Relaxed point defects in Ag3TaSe4 (P-43m)

Each is one defect in a periodic cell, named by the atoms that it adds and removes. Nearby atoms may have rearranged, and its site needn't be the most stable one. Unless it was free, the lattice is the bulk crystal's, which may come from another functional.

One Ta vacancy (Ag24Se32Ta7, net moment 1 μB), relaxed in r2SCAN:
63
Lattice="12.4624 0 0 0 12.4624 0 12.4624 12.4624 12.4624" pbc="T T T"
Ag 9.239 3.133 0.017
Ag 9.313 9.358 0.027
Se 5.497 5.071 1.288
Se 14.05 7.773 1.634
Se 10.681 4.557 1.729
Se 7.833 7.967 1.706
Se 4.393 10.701 1.716
Se 7.866 14.122 1.7
Se 10.742 10.736 1.756
Ag 3.512 6.167 2.46
Ag 5.979 3.172 2.954
Se 3.48 14.671 2.998
Ag 9.161 6.21 3.132
Ag 12.394 9.181 3.124
Ta 15.486 9.185 3.08
Ta 9.268 9.339 3.149
Ag 9.298 12.453 3.13
Ta 9.259 15.56 3.123
Ag 6.111 9.334 3.197
Ag 12.307 15.851 3.404
Se 14.72 4.051 3.863
Ag 4.312 11.582 4.311
Se 14.121 10.703 4.44
Se 16.898 7.756 4.498
Se 7.761 16.936 4.513
Se 10.641 7.867 4.576
Se 7.841 10.784 4.567
Se 10.711 14.169 4.567
Se 17.245 14.017 4.866
Ag 15.626 9.378 6.162
Ag 9.238 15.599 6.229
Ag 9.278 9.363 6.254
Ag 15.296 15.804 6.319
Se 14.134 7.991 7.885
Se 10.712 10.8 7.926
Se 16.985 10.829 7.894
Se 14.044 14.202 7.932
Se 20.297 14.173 7.935
Se 10.694 17.019 7.913
Se 16.913 17.062 7.923
Se 20.333 20.408 7.959
Ag 12.427 9.382 9.331
Ta 15.547 9.398 9.32
Ag 15.55 12.528 9.313
Ag 21.743 12.489 9.348
Ta 21.732 15.604 9.347
Ag 18.653 9.406 9.358
Ta 21.767 9.374 9.367
Ag 12.381 15.616 9.378
Ta 15.492 15.631 9.352
Ag 18.596 15.601 9.361
Ag 15.482 18.738 9.368
Ag 21.774 18.719 9.372
Se 14.126 10.819 10.742
Se 16.879 14.244 10.816
Se 23.15 14.186 10.784
Se 14.098 17.037 10.827
Se 20.315 17.03 10.764
Se 16.953 20.429 10.75
Se 23.209 20.418 10.78
Se 20.352 23.259 10.802
Ag 16.325 16.605 12.142
Ag 15.421 21.739 12.446
